Relaxed structures from a DFT study of O at the Σ13 (510)[001] symmetric tilt grain boundary in bcc Mo

They can include metastable forms and reference structures, such as a clean host or a free molecule. Learned potentials proposed many of the starting structures, and made any amorphous part.

A periodic cell (Mo126O), relaxed in r2SCAN with the first 18 atoms held:
127
Lattice="4.7262 8.0329 0 -4.7262 8.0329 0 0 0 26.3832" pbc="T T T"
Mo -3.151 6.823 0
Mo 0 6.823 0
Mo 3.151 6.823 0
Mo -3.151 9.971 0
Mo 0 9.97 0
Mo 3.151 9.97 0
Mo 0 3.778 1.269
Mo -1.575 11.81 1.269
Mo 1.575 11.81 1.269
Mo 0 0.577 1.606
Mo -1.575 8.61 1.606
Mo 1.575 8.61 1.606
Mo 0 0.577 24.777
Mo -1.575 8.61 24.777
Mo 1.575 8.61 24.777
Mo 0 3.778 25.114
Mo -1.575 11.81 25.114
Mo 1.575 11.81 25.114
Mo -1.575 5.634 2.184
Mo 1.575 5.634 2.186
Mo -0.001 13.662 2.195
Mo -3.148 10.503 2.974
Mo 0 10.499 2.977
Mo 3.147 10.504 2.974
Mo -3.149 7.416 3.448
Mo 3.149 7.417 3.448
Mo 0 7.418 3.452
Mo 0 4.367 4.165
Mo -1.572 12.395 4.166
Mo 1.573 12.396 4.167
Mo 0.001 1.23 4.687
Mo -1.573 9.272 4.736
Mo 1.573 9.272 4.736
Mo -1.572 6.199 5.33
Mo 1.573 6.199 5.33
Mo 0 14.229 5.321
Mo -1.583 3.114 5.985
Mo 1.582 3.114 5.985
Mo -0.001 11.14 5.994
Mo -3.145 8.048 6.577
Mo 3.145 8.049 6.578
Mo 0 8.059 6.596
Mo -0.001 4.978 7.198
Mo -1.579 13.008 7.202
Mo 1.578 13.009 7.203
Mo -0.001 1.829 7.659
Mo -1.573 9.917 7.867
Mo 1.57 9.918 7.865
Mo 0 14.873 8.441
Mo -1.58 6.858 8.454
Mo 1.579 6.859 8.454
Mo 0 11.756 9.027
Mo -1.571 3.735 9.059
Mo 1.571 3.736 9.058
O -0.001 2.273 9.659
Mo -0.001 8.711 9.744
Mo -3.154 8.718 9.762
Mo 3.152 8.716 9.761
Mo -3.158 5.629 10.204
Mo 3.155 5.629 10.204
Mo -0.002 5.69 10.212
Mo -1.571 10.472 11.039
Mo 1.566 10.472 11.039
Mo -1.582 7.501 11.595
Mo 1.585 7.502 11.595
Mo 0.002 15.493 11.623
Mo -0.003 2.343 11.73
Mo -1.578 4.335 11.9
Mo 1.569 4.335 11.9
Mo -0.004 12.321 11.92
Mo -3.147 6.09 13.213
Mo 0.001 6.125 13.213
Mo 3.15 6.09 13.213
Mo 0.001 9.255 13.23
Mo -3.113 9.176 13.362
Mo 3.113 9.175 13.368
Mo -1.56 4.225 14.424
Mo 1.572 4.224 14.424
Mo 0.005 12.254 14.454
Mo -1.562 7.413 14.844
Mo 1.569 7.411 14.845
Mo 0.003 15.431 14.855
Mo 0.003 2.366 15.395
Mo -1.567 10.415 15.427
Mo 1.574 10.414 15.426
Mo -3.145 5.528 16.182
Mo 0.003 5.528 16.17
Mo 3.15 5.529 16.182
Mo -3.146 8.619 16.677
Mo 0.003 8.625 16.677
Mo 3.151 8.619 16.678
Mo -1.57 3.655 17.361
Mo 1.576 3.654 17.361
Mo 0.002 11.689 17.376
Mo -1.573 6.777 17.954
Mo 1.577 6.776 17.955
Mo 0.002 14.809 17.954
Mo 0.001 1.824 18.536
Mo -1.575 9.859 18.544
Mo 1.578 9.859 18.544
Mo 0.002 4.921 19.189
Mo -1.575 12.956 19.194
Mo 1.578 12.956 19.194
Mo -3.148 8.009 19.804
Mo 0.002 8.008 19.802
Mo 3.152 8.009 19.804
Mo -1.573 3.065 20.401
Mo 1.577 3.065 20.402
Mo 0.002 11.097 20.404
Mo -1.573 6.162 21.067
Mo 1.578 6.162 21.068
Mo 0.002 14.194 21.066
Mo 0.002 1.207 21.651
Mo -1.574 9.239 21.653
Mo 1.578 9.239 21.653
Mo 0.002 4.334 22.22
Mo -1.574 12.366 22.22
Mo 1.578 12.366 22.22
Mo -3.149 7.399 22.938
Mo 0.001 7.4 22.937
Mo 3.152 7.4 22.938
Mo -3.149 10.484 23.411
Mo 0.002 10.484 23.412
Mo 3.152 10.485 23.411
Mo -1.575 5.627 24.198
Mo 1.576 5.627 24.198
Mo 0.001 13.661 24.198

A periodic cell (Mo126O), relaxed in r2SCAN with the first 18 atoms held:
127
Lattice="4.7262 8.0329 0 -4.7262 8.0329 0 0 0 26.3832" pbc="T T T"
Mo -3.151 6.823 0
Mo 0 6.823 0
Mo 3.151 6.823 0
Mo -3.151 9.971 0
Mo 0 9.97 0
Mo 3.151 9.97 0
Mo 0 3.778 1.269
Mo -1.575 11.81 1.269
Mo 1.575 11.81 1.269
Mo 0 0.577 1.606
Mo -1.575 8.61 1.606
Mo 1.575 8.61 1.606
Mo 0 0.577 24.777
Mo -1.575 8.61 24.777
Mo 1.575 8.61 24.777
Mo 0 3.778 25.114
Mo -1.575 11.81 25.114
Mo 1.575 11.81 25.114
Mo -1.573 5.631 2.18
Mo 1.578 5.632 2.18
Mo 0.002 13.664 2.183
Mo -3.146 10.494 2.966
Mo 0.004 10.493 2.966
Mo 3.155 10.493 2.969
Mo -3.146 7.41 3.44
Mo 0.006 7.409 3.439
Mo 3.156 7.41 3.442
Mo 0.009 4.351 4.157
Mo -1.567 12.384 4.156
Mo 1.584 12.383 4.157
Mo 0.008 1.224 4.722
Mo -1.567 9.257 4.72
Mo 1.585 9.257 4.721
Mo -1.565 6.183 5.308
Mo 1.587 6.185 5.312
Mo 0.011 14.217 5.317
Mo -1.566 3.089 5.972
Mo 1.585 3.091 5.963
Mo 0.012 11.121 5.967
Mo -3.14 8.034 6.569
Mo 0.015 8.033 6.572
Mo 3.164 8.036 6.576
Mo 0.01 4.954 7.182
Mo -1.562 12.99 7.183
Mo 1.587 12.989 7.182
Mo 0.011 1.853 7.819
Mo -1.562 9.887 7.801
Mo 1.59 9.889 7.822
Mo -1.559 6.807 8.411
Mo 1.596 6.818 8.427
Mo 0.014 14.845 8.438
Mo -1.557 3.693 8.998
Mo 1.587 3.707 8.976
Mo 0.021 11.727 8.988
Mo 0.03 8.648 9.696
Mo -3.13 8.66 9.672
Mo 3.181 8.661 9.723
Mo -3.133 5.57 10.202
Mo 0.007 5.605 10.198
Mo 3.171 5.596 10.198
Mo 0.03 2.421 10.907
Mo 1.587 10.449 10.934
Mo -1.548 10.453 10.856
Mo -1.522 7.442 11.499
Mo 1.615 7.466 11.575
Mo 0.033 15.537 11.603
Mo -1.527 4.21 11.915
Mo 1.581 4.288 11.886
Mo -0.014 12.263 11.913
Mo -3.134 5.886 13.178
Mo 0.008 6.12 13.194
Mo 3.153 6.099 13.197
Mo 0.039 9.335 13.174
Mo 3.064 9.306 13.19
Mo -2.589 9.818 13.165
O -3.347 7.955 13.324
Mo -1.574 4.218 14.477
Mo 1.548 4.256 14.479
Mo -0.039 12.259 14.469
Mo -1.6 7.474 14.827
Mo 1.574 7.457 14.818
Mo -0.019 15.52 14.819
Mo 1.548 10.441 15.446
Mo -0.014 2.413 15.486
Mo -1.588 10.441 15.52
Mo -3.171 5.567 16.179
Mo -0.025 5.596 16.181
Mo 3.127 5.577 16.19
Mo -0.009 8.642 16.68
Mo -3.167 8.663 16.739
Mo 3.141 8.654 16.671
Mo -1.588 3.689 17.387
Mo 1.556 3.704 17.403
Mo -0.011 11.718 17.394
Mo -1.587 6.804 17.958
Mo 1.564 6.814 17.958
Mo -0.018 14.837 17.953
Mo -0.018 1.851 18.571
Mo -1.588 9.883 18.581
Mo 1.561 9.886 18.562
Mo -0.015 4.951 19.2
Mo -1.589 12.984 19.201
Mo 1.561 12.986 19.199
Mo -3.163 8.03 19.819
Mo -0.009 8.029 19.81
Mo 3.139 8.032 19.809
Mo -1.586 3.086 20.412
Mo 1.565 3.089 20.42
Mo -0.007 11.118 20.416
Mo -1.582 6.18 21.072
Mo 1.569 6.181 21.073
Mo -0.006 14.213 21.069
Mo -0.005 1.22 21.663
Mo -1.58 9.253 21.663
Mo 1.571 9.253 21.662
Mo -0.006 4.349 22.226
Mo -1.581 12.382 22.228
Mo 1.57 12.382 22.224
Mo -3.154 7.409 22.945
Mo -0.003 7.408 22.944
Mo 3.148 7.409 22.942
Mo -3.153 10.493 23.416
Mo -0.001 10.492 23.416
Mo 3.148 10.492 23.416
Mo -1.577 5.63 24.202
Mo 1.574 5.632 24.206
Mo -0.002 13.663 24.202

A periodic cell (Mo126O), relaxed in r2SCAN with the first 18 atoms held:
127
Lattice="4.7262 8.0329 0 -4.7262 8.0329 0 0 0 26.3832" pbc="T T T"
Mo -3.151 6.823 0
Mo 0 6.823 0
Mo 3.151 6.823 0
Mo -3.151 9.971 0
Mo 0 9.97 0
Mo 3.151 9.97 0
Mo 0 3.778 1.269
Mo -1.575 11.81 1.269
Mo 1.575 11.81 1.269
Mo 0 0.577 1.606
Mo -1.575 8.61 1.606
Mo 1.575 8.61 1.606
Mo 0 0.577 24.777
Mo -1.575 8.61 24.777
Mo 1.575 8.61 24.777
Mo 0 3.778 25.114
Mo -1.575 11.81 25.114
Mo 1.575 11.81 25.114
Mo -1.576 5.636 2.184
Mo 1.575 5.637 2.184
Mo -0.001 13.668 2.185
Mo -3.152 10.51 2.97
Mo -0.001 10.505 2.97
Mo 3.15 10.507 2.97
Mo -3.151 7.427 3.445
Mo -0.002 7.424 3.447
Mo 3.152 7.425 3.446
Mo -0.001 4.372 4.162
Mo -1.573 12.405 4.161
Mo 1.576 12.406 4.164
Mo -0.001 1.254 4.73
Mo -1.575 9.287 4.73
Mo 1.575 9.285 4.727
Mo -1.577 6.215 5.318
Mo 1.575 6.212 5.321
Mo 0.001 14.248 5.318
Mo -1.583 3.122 5.973
Mo 1.575 3.125 5.971
Mo 0.005 11.156 5.973
Mo -3.152 8.064 6.57
Mo 0.002 8.072 6.569
Mo 3.147 8.071 6.569
Mo 0.003 4.991 7.185
Mo -1.578 13.024 7.185
Mo 1.575 13.022 7.185
Mo -0.026 1.902 7.818
Mo -1.552 9.935 7.818
Mo 1.573 9.941 7.843
Mo -1.581 6.871 8.427
Mo 1.575 6.869 8.417
Mo 0.005 14.903 8.427
Mo -1.569 3.745 9.005
Mo 1.575 3.755 8.969
Mo -0.009 11.779 9.006
Mo 0.001 8.693 9.689
Mo 3.146 8.691 9.683
Mo -3.151 8.758 9.652
Mo -3.152 5.659 10.174
Mo -0.012 5.662 10.177
Mo 3.159 5.663 10.177
O -3.155 10.591 10.7
Mo 1.568 10.461 10.951
Mo -0.277 2.191 11.457
Mo -1.312 10.227 11.473
Mo -1.6 7.484 11.607
Mo 1.579 7.512 11.611
Mo 0.03 15.522 11.609
Mo 1.568 4.321 11.801
Mo -1.6 4.315 11.868
Mo 0.013 12.351 11.87
Mo -3.148 6.056 13.205
Mo 0.006 6.071 13.189
Mo 3.149 6.076 13.189
Mo 0.055 9.154 13.399
Mo 3.103 9.159 13.405
Mo -3.147 9.107 13.548
Mo -1.561 4.201 14.414
Mo 1.587 4.202 14.371
Mo 0.002 12.233 14.414
Mo -1.576 7.369 14.859
Mo 1.58 7.372 14.866
Mo 0.009 15.402 14.861
Mo 0.006 2.36 15.416
Mo -1.57 10.392 15.416
Mo 1.581 10.41 15.465
Mo -3.146 5.504 16.185
Mo 0.01 5.497 16.167
Mo 3.151 5.498 16.167
Mo -3.146 8.594 16.704
Mo 0.004 8.595 16.694
Mo 3.155 8.595 16.695
Mo -1.57 3.633 17.366
Mo 1.58 3.636 17.351
Mo 0.003 11.667 17.367
Mo 1.579 6.749 17.961
Mo -1.57 6.751 17.957
Mo 0.002 14.784 17.958
Mo 0.004 1.806 18.546
Mo -1.571 9.838 18.546
Mo 1.579 9.837 18.556
Mo 0.005 4.904 19.194
Mo -1.573 12.937 19.194
Mo 1.579 12.937 19.198
Mo -3.148 7.992 19.814
Mo 0.004 7.993 19.81
Mo 3.153 7.992 19.811
Mo -1.572 3.052 20.406
Mo 1.579 3.053 20.399
Mo 0.003 11.086 20.406
Mo -1.572 6.149 21.07
Mo 1.579 6.149 21.072
Mo 0.003 14.182 21.07
Mo 0.003 1.196 21.656
Mo -1.573 9.229 21.655
Mo 1.579 9.228 21.658
Mo 0.004 4.323 22.222
Mo -1.573 12.356 22.221
Mo 1.578 12.356 22.222
Mo -3.149 7.392 22.943
Mo 0.002 7.392 22.941
Mo 3.152 7.393 22.942
Mo -3.149 10.479 23.411
Mo 0.002 10.478 23.413
Mo 3.153 10.479 23.414
Mo -1.574 5.625 24.2
Mo 1.577 5.624 24.201
Mo 0.001 13.657 24.2

A periodic cell (Mo126O), relaxed in r2SCAN with the first 18 atoms held:
127
Lattice="4.7262 8.0329 0 -4.7262 8.0329 0 0 0 26.3832" pbc="T T T"
Mo -3.151 6.823 0
Mo 0 6.823 0
Mo 3.151 6.823 0
Mo -3.151 9.971 0
Mo 0 9.97 0
Mo 3.151 9.97 0
Mo 0 3.778 1.269
Mo -1.575 11.81 1.269
Mo 1.575 11.81 1.269
Mo 0 0.577 1.606
Mo -1.575 8.61 1.606
Mo 1.575 8.61 1.606
Mo 0 0.577 24.777
Mo -1.575 8.61 24.777
Mo 1.575 8.61 24.777
Mo 0 3.778 25.114
Mo -1.575 11.81 25.114
Mo 1.575 11.81 25.114
Mo -1.576 5.627 2.183
Mo 1.575 5.627 2.182
Mo -0.002 13.661 2.182
Mo -3.152 10.487 2.97
Mo -0.002 10.489 2.967
Mo 3.15 10.488 2.967
Mo -3.152 7.4 3.438
Mo -0.002 7.4 3.439
Mo 3.149 7.4 3.439
Mo -0.002 4.338 4.162
Mo -1.578 12.37 4.162
Mo 1.573 12.372 4.161
Mo -0.001 1.21 4.723
Mo -1.58 9.243 4.722
Mo 1.573 9.246 4.718
Mo -1.579 6.166 5.318
Mo 1.573 6.167 5.316
Mo -0.002 14.199 5.319
Mo -1.581 3.072 5.972
Mo 1.57 3.079 5.981
Mo -0.006 11.105 5.972
Mo -3.155 8.014 6.565
Mo -0.005 8.008 6.555
Mo 3.147 8.008 6.554
Mo -0.005 4.926 7.2
Mo -1.58 12.96 7.2
Mo 1.57 12.972 7.192
Mo -0.005 1.821 7.814
Mo -1.584 9.856 7.814
Mo 1.568 9.871 7.808
Mo -1.581 6.777 8.444
Mo 1.568 6.795 8.404
Mo -0.008 14.808 8.444
Mo 1.568 3.648 9.023
Mo -1.577 3.69 8.987
Mo -0.014 11.722 8.989
Mo -0.009 8.609 9.619
Mo 3.146 8.61 9.615
Mo -3.157 8.609 9.673
Mo -3.161 5.545 10.222
Mo -0.003 5.535 10.238
Mo 3.133 5.536 10.238
Mo -0.06 2.312 10.91
Mo -1.544 10.352 10.911
Mo 1.561 10.397 10.88
O 1.568 5.912 11.629
Mo -1.577 7.499 11.593
Mo -0.005 15.53 11.593
Mo -1.612 4.185 11.924
Mo 1.578 8.021 11.88
Mo 0.004 12.218 11.925
Mo 1.548 3.843 12.031
Mo -3.148 6.112 13.178
Mo 0.003 6.113 13.175
Mo 3.153 6.109 13.174
Mo -3.147 9.329 13.311
Mo -0.028 9.37 13.41
Mo 3.183 9.368 13.41
Mo -1.537 4.327 14.461
Mo 1.595 4.319 14.514
Mo -0.001 12.357 14.464
Mo -1.562 7.472 14.82
Mo 0.004 15.504 14.82
Mo 1.585 7.487 14.878
Mo 0.019 2.446 15.45
Mo -1.567 10.48 15.453
Mo 1.589 10.497 15.45
Mo -3.14 5.602 16.183
Mo 0.007 5.612 16.188
Mo 3.165 5.613 16.189
Mo -3.142 8.675 16.68
Mo 0.009 8.688 16.685
Mo 3.16 8.688 16.684
Mo -1.567 3.718 17.389
Mo 1.583 3.707 17.387
Mo 0.009 11.751 17.39
Mo -1.57 6.835 17.957
Mo 1.582 6.833 17.965
Mo 0.009 14.868 17.957
Mo 0.007 1.871 18.555
Mo -1.571 9.905 18.555
Mo 1.582 9.908 18.558
Mo 0.004 4.969 19.202
Mo -1.567 13.002 19.202
Mo 1.582 13.002 19.201
Mo -3.144 8.048 19.811
Mo 0.006 8.05 19.812
Mo 3.157 8.051 19.812
Mo -1.569 3.102 20.416
Mo 1.582 3.1 20.411
Mo 0.007 11.134 20.415
Mo -1.571 6.195 21.071
Mo 1.581 6.195 21.072
Mo 0.006 14.228 21.071
Mo 0.004 1.234 21.659
Mo -1.57 9.267 21.659
Mo 1.58 9.268 21.659
Mo 0.004 4.358 22.226
Mo -1.571 12.391 22.226
Mo 1.58 12.391 22.225
Mo -3.148 7.416 22.941
Mo 0.003 7.416 22.942
Mo 3.155 7.416 22.942
Mo -3.148 10.498 23.414
Mo 0.003 10.498 23.416
Mo 3.154 10.498 23.416
Mo -1.575 5.633 24.201
Mo 1.577 5.633 24.201
Mo 0.002 13.665 24.2

A periodic cell (Mo126O), relaxed in r2SCAN with the first 18 atoms held:
127
Lattice="4.7262 8.0329 0 -4.7262 8.0329 0 0 0 26.3832" pbc="T T T"
Mo -3.151 6.823 0
Mo 0 6.823 0
Mo 3.151 6.823 0
Mo -3.151 9.971 0
Mo 0 9.97 0
Mo 3.151 9.97 0
Mo 0 3.778 1.269
Mo -1.575 11.81 1.269
Mo 1.575 11.81 1.269
Mo 0 0.577 1.606
Mo -1.575 8.61 1.606
Mo 1.575 8.61 1.606
Mo 0 0.577 24.777
Mo -1.575 8.61 24.777
Mo 1.575 8.61 24.777
Mo 0 3.778 25.114
Mo -1.575 11.81 25.114
Mo 1.575 11.81 25.114
Mo -1.576 5.636 2.185
Mo 1.574 5.636 2.186
Mo -0.001 13.668 2.187
Mo -3.151 10.506 2.973
Mo 0 10.505 2.974
Mo 3.149 10.506 2.973
Mo -3.151 7.423 3.449
Mo 0 7.421 3.446
Mo 3.15 7.422 3.448
Mo -0.001 4.366 4.168
Mo -1.575 12.4 4.164
Mo 1.575 12.401 4.165
Mo -0.001 1.249 4.737
Mo -1.577 9.283 4.733
Mo 1.574 9.283 4.733
Mo -1.577 6.211 5.322
Mo 1.575 6.211 5.322
Mo -0.001 14.243 5.315
Mo -1.577 3.119 5.983
Mo 1.573 3.12 5.983
Mo -0.002 11.148 5.986
Mo -3.157 8.061 6.571
Mo -0.002 8.07 6.575
Mo 3.155 8.06 6.571
Mo -0.002 4.993 7.191
Mo -1.581 13.007 7.184
Mo 1.576 13.008 7.183
Mo -0.004 1.859 7.818
Mo -1.585 9.928 7.854
Mo 1.579 9.928 7.854
Mo -1.591 6.87 8.425
Mo 1.586 6.871 8.426
Mo -0.002 14.876 8.431
Mo -1.584 3.712 9.009
Mo 1.578 3.711 9.01
Mo -0.002 11.772 9.014
Mo -3.161 8.683 9.713
Mo 3.156 8.684 9.711
Mo -0.003 8.751 9.713
Mo -3.157 5.604 10.191
Mo 3.15 5.606 10.19
Mo -0.003 5.838 10.171
O -0.008 3.822 10.475
Mo -1.587 10.413 11.005
Mo 1.577 10.413 11.005
Mo -0.001 2.067 11.62
Mo -1.59 7.487 11.616
Mo 1.592 7.489 11.616
Mo 0 15.404 11.556
Mo -1.605 4.26 11.873
Mo 1.591 4.263 11.869
Mo -0.008 12.26 11.907
Mo -3.148 6.058 13.198
Mo 0.003 6.08 13.183
Mo 3.151 6.057 13.198
Mo 0.001 9.216 13.259
Mo -3.128 9.144 13.361
Mo 3.129 9.141 13.368
Mo -1.563 4.192 14.406
Mo 1.581 4.19 14.404
Mo 0.01 12.23 14.439
Mo -1.558 7.38 14.842
Mo 1.568 7.379 14.842
Mo 0.005 15.408 14.844
Mo 0.006 2.35 15.405
Mo -1.562 10.399 15.43
Mo 1.575 10.398 15.429
Mo -3.14 5.505 16.172
Mo 0.005 5.513 16.16
Mo 3.151 5.504 16.172
Mo -3.144 8.596 16.672
Mo 0.005 8.604 16.669
Mo 3.153 8.595 16.673
Mo -1.569 3.635 17.36
Mo 1.578 3.635 17.359
Mo 0.005 11.671 17.371
Mo -1.57 6.756 17.95
Mo 1.577 6.756 17.95
Mo 0.004 14.79 17.95
Mo 0.003 1.808 18.537
Mo -1.571 9.841 18.544
Mo 1.58 9.841 18.543
Mo 0.004 4.906 19.185
Mo -1.573 12.941 19.192
Mo 1.58 12.941 19.192
Mo -3.147 7.996 19.801
Mo 0.003 7.995 19.799
Mo 3.154 7.995 19.801
Mo -1.572 3.053 20.4
Mo 1.578 3.054 20.4
Mo 0.004 11.085 20.401
Mo -1.572 6.151 21.064
Mo 1.579 6.152 21.065
Mo 0.004 14.183 21.063
Mo 0.003 1.197 21.649
Mo -1.573 9.231 21.652
Mo 1.578 9.231 21.652
Mo 0.002 4.325 22.218
Mo -1.573 12.358 22.219
Mo 1.577 12.358 22.22
Mo -3.149 7.394 22.937
Mo 0.002 7.394 22.936
Mo 3.152 7.394 22.937
Mo -3.149 10.479 23.41
Mo 0.002 10.479 23.411
Mo 3.152 10.479 23.41
Mo -1.574 5.625 24.196
Mo 1.576 5.624 24.197
Mo 0.002 13.658 24.196

A periodic cell (Mo126O), relaxed in r2SCAN with the first 18 atoms held:
127
Lattice="4.7262 8.0329 0 -4.7262 8.0329 0 0 0 26.3832" pbc="T T T"
Mo -3.151 6.823 0
Mo 0 6.823 0
Mo 3.151 6.823 0
Mo -3.151 9.971 0
Mo 0 9.97 0
Mo 3.151 9.97 0
Mo 0 3.778 1.269
Mo -1.575 11.81 1.269
Mo 1.575 11.81 1.269
Mo 0 0.577 1.606
Mo -1.575 8.61 1.606
Mo 1.575 8.61 1.606
Mo 0 0.577 24.777
Mo -1.575 8.61 24.777
Mo 1.575 8.61 24.777
Mo 0 3.778 25.114
Mo -1.575 11.81 25.114
Mo 1.575 11.81 25.114
Mo 1.575 5.629 2.149
Mo -1.578 5.627 2.177
Mo 0.001 13.661 2.176
Mo -3.152 10.482 2.969
Mo -0.001 10.486 2.966
Mo 3.151 10.485 2.967
Mo -3.151 7.402 3.44
Mo -0.004 7.399 3.429
Mo 3.153 7.398 3.429
Mo -0.005 4.332 4.155
Mo -1.574 12.364 4.155
Mo 1.574 12.371 4.158
Mo 0.001 1.212 4.724
Mo -1.58 9.246 4.724
Mo 1.573 9.248 4.712
Mo 1.573 6.157 5.238
Mo -1.581 6.164 5.308
Mo 0.001 14.198 5.308
Mo -1.583 3.067 5.978
Mo 1.572 3.071 5.976
Mo 0.001 11.101 5.977
Mo -0.013 8.019 6.55
Mo 3.158 8.018 6.55
Mo -3.153 8.019 6.582
Mo -0.013 4.919 7.181
Mo -1.569 12.952 7.182
Mo 1.572 12.967 7.196
Mo -0.003 1.828 7.845
Mo -1.582 9.862 7.844
Mo 1.57 9.871 7.807
Mo 1.571 6.73 8.184
Mo -1.589 6.79 8.434
Mo 0.004 14.821 8.434
Mo -1.579 3.677 9.015
Mo 1.57 3.668 9.023
Mo -0.007 11.709 9.016
Mo -3.156 8.644 9.723
Mo -0.014 8.646 9.701
Mo 3.154 8.647 9.699
Mo -3.159 5.566 10.224
O 1.573 7.079 10.159
Mo -0.008 5.556 10.252
Mo 3.141 5.559 10.252
Mo 1.564 10.461 10.935
Mo -0.025 2.385 10.952
Mo -1.572 10.421 10.952
Mo -1.579 7.483 11.609
Mo 0.002 15.517 11.611
Mo -1.588 4.252 11.93
Mo -0.018 12.287 11.931
Mo 1.558 4.178 11.985
Mo 1.578 7.897 12.011
Mo -3.147 6.129 13.204
Mo 0 6.153 13.216
Mo 3.161 6.151 13.217
Mo -3.146 9.29 13.211
Mo -0.038 9.375 13.425
Mo 3.195 9.373 13.425
Mo -1.548 4.333 14.489
Mo 1.596 4.334 14.482
Mo 0.013 12.363 14.492
Mo -1.57 7.506 14.835
Mo 0.016 15.538 14.835
Mo 1.586 7.473 14.941
Mo 0.021 2.461 15.445
Mo -1.566 10.494 15.448
Mo 1.591 10.5 15.456
Mo -3.139 5.61 16.201
Mo 0.008 5.615 16.207
Mo 3.166 5.615 16.208
Mo -3.14 8.693 16.685
Mo 0.006 8.698 16.699
Mo 3.165 8.698 16.698
Mo -1.566 3.724 17.402
Mo 1.585 3.717 17.387
Mo 0.01 11.758 17.402
Mo -1.568 6.844 17.967
Mo 1.584 6.838 17.99
Mo 0.01 14.877 17.967
Mo 0.008 1.882 18.563
Mo -1.569 9.915 18.564
Mo 1.583 9.916 18.564
Mo 0.006 4.977 19.21
Mo -1.567 13.009 19.211
Mo 1.583 13.01 19.213
Mo -3.143 8.057 19.815
Mo 0.006 8.058 19.82
Mo 3.159 8.057 19.819
Mo -1.568 3.107 20.422
Mo 1.582 3.107 20.415
Mo 0.008 11.14 20.422
Mo -1.57 6.2 21.077
Mo 1.581 6.199 21.084
Mo 0.007 14.233 21.077
Mo 0.006 1.238 21.663
Mo -1.571 9.271 21.664
Mo 1.581 9.272 21.664
Mo 0.005 4.362 22.23
Mo -1.571 12.395 22.23
Mo 1.58 12.395 22.231
Mo -3.147 7.418 22.945
Mo 0.003 7.419 22.947
Mo 3.155 7.419 22.946
Mo -3.148 10.499 23.416
Mo 0.003 10.5 23.418
Mo 3.154 10.5 23.419
Mo -1.574 5.634 24.203
Mo 1.577 5.633 24.206
Mo 0.002 13.667 24.203

A periodic cell (Mo126O), relaxed in r2SCAN with the first 18 atoms held:
127
Lattice="4.7262 8.0329 0 -4.7262 8.0329 0 0 0 26.3832" pbc="T T T"
Mo -3.151 6.823 0
Mo 0 6.823 0
Mo 3.151 6.823 0
Mo -3.151 9.971 0
Mo 0 9.97 0
Mo 3.151 9.97 0
Mo 0 3.778 1.269
Mo -1.575 11.81 1.269
Mo 1.575 11.81 1.269
Mo 0 0.577 1.606
Mo -1.575 8.61 1.606
Mo 1.575 8.61 1.606
Mo 0 0.577 24.777
Mo -1.575 8.61 24.777
Mo 1.575 8.61 24.777
Mo 0 3.778 25.114
Mo -1.575 11.81 25.114
Mo 1.575 11.81 25.114
Mo -1.575 5.627 2.187
Mo 1.575 5.627 2.188
Mo 0 13.661 2.186
Mo -3.152 10.488 2.974
Mo -0.001 10.487 2.973
Mo 3.151 10.489 2.974
Mo -3.15 7.403 3.445
Mo 0 7.4 3.446
Mo 3.15 7.403 3.445
Mo -0.001 4.338 4.171
Mo -1.576 12.372 4.164
Mo 1.575 12.373 4.165
Mo -0.002 1.214 4.734
Mo -1.578 9.249 4.731
Mo 1.576 9.249 4.731
Mo -1.578 6.169 5.321
Mo 1.573 6.17 5.321
Mo -0.002 14.206 5.318
Mo -1.578 3.076 5.991
Mo 1.572 3.077 5.99
Mo -0.003 11.106 5.98
Mo -3.154 8.019 6.582
Mo -0.004 8.012 6.58
Mo 3.149 8.018 6.581
Mo -0.003 4.936 7.215
Mo -1.579 12.964 7.19
Mo 1.572 12.964 7.191
Mo -0.004 1.839 7.846
Mo -1.58 9.856 7.839
Mo 1.571 9.855 7.836
Mo -1.573 6.788 8.428
Mo 1.562 6.79 8.426
Mo -0.001 14.838 8.418
Mo -1.597 3.659 9.025
Mo 1.584 3.659 9.023
Mo -0.007 11.702 8.998
Mo -3.169 8.64 9.715
Mo -0.006 8.584 9.694
Mo 3.163 8.64 9.711
Mo -3.15 5.588 10.192
Mo 3.141 5.597 10.183
Mo -0.011 5.532 10.257
Mo -1.549 10.334 10.946
Mo 1.529 10.326 10.932
Mo -0.006 2.392 10.983
Mo -1.594 7.43 11.582
Mo 1.593 7.431 11.584
Mo -0.001 15.512 11.57
Mo -0.013 12.29 11.838
O -0.021 4.296 11.918
Mo -1.988 4.173 12.03
Mo 1.951 4.227 11.995
Mo 0.003 6.078 13.174
Mo -3.184 6.163 13.226
Mo 3.193 6.157 13.228
Mo 0.004 9.224 13.209
Mo -3.144 9.279 13.23
Mo 3.151 9.278 13.252
Mo 0.019 12.276 14.372
Mo -1.55 4.315 14.547
Mo 1.571 4.307 14.541
Mo -1.549 7.485 14.798
Mo 1.564 7.482 14.799
Mo 0.007 15.512 14.83
Mo 0.011 2.417 15.4
Mo -1.569 10.469 15.398
Mo 1.591 10.466 15.398
Mo -3.15 5.594 16.177
Mo 0.011 5.604 16.198
Mo 3.166 5.592 16.177
Mo -3.141 8.676 16.669
Mo 0.008 8.68 16.651
Mo 3.157 8.676 16.668
Mo 0.007 11.734 17.349
Mo -1.568 3.703 17.39
Mo 1.582 3.702 17.39
Mo -1.57 6.83 17.948
Mo 1.583 6.829 17.948
Mo 0.006 14.859 17.946
Mo 0.005 1.863 18.537
Mo -1.569 9.899 18.534
Mo 1.581 9.898 18.534
Mo 0.006 4.963 19.197
Mo -1.568 12.994 19.188
Mo 1.579 12.994 19.189
Mo -3.144 8.044 19.799
Mo 0.006 8.047 19.798
Mo 3.156 8.044 19.8
Mo -1.571 3.095 20.406
Mo 1.582 3.096 20.407
Mo 0.006 11.13 20.396
Mo -1.571 6.193 21.062
Mo 1.583 6.193 21.062
Mo 0.005 14.224 21.064
Mo 0.004 1.232 21.649
Mo -1.57 9.264 21.649
Mo 1.579 9.264 21.65
Mo 0.004 4.356 22.22
Mo -1.571 12.387 22.217
Mo 1.579 12.388 22.217
Mo -3.148 7.414 22.934
Mo 0.003 7.416 22.937
Mo 3.154 7.414 22.934
Mo -3.148 10.496 23.411
Mo 0.002 10.499 23.409
Mo 3.153 10.496 23.411
Mo -1.574 5.633 24.196
Mo 1.577 5.632 24.196
Mo 0.001 13.665 24.197
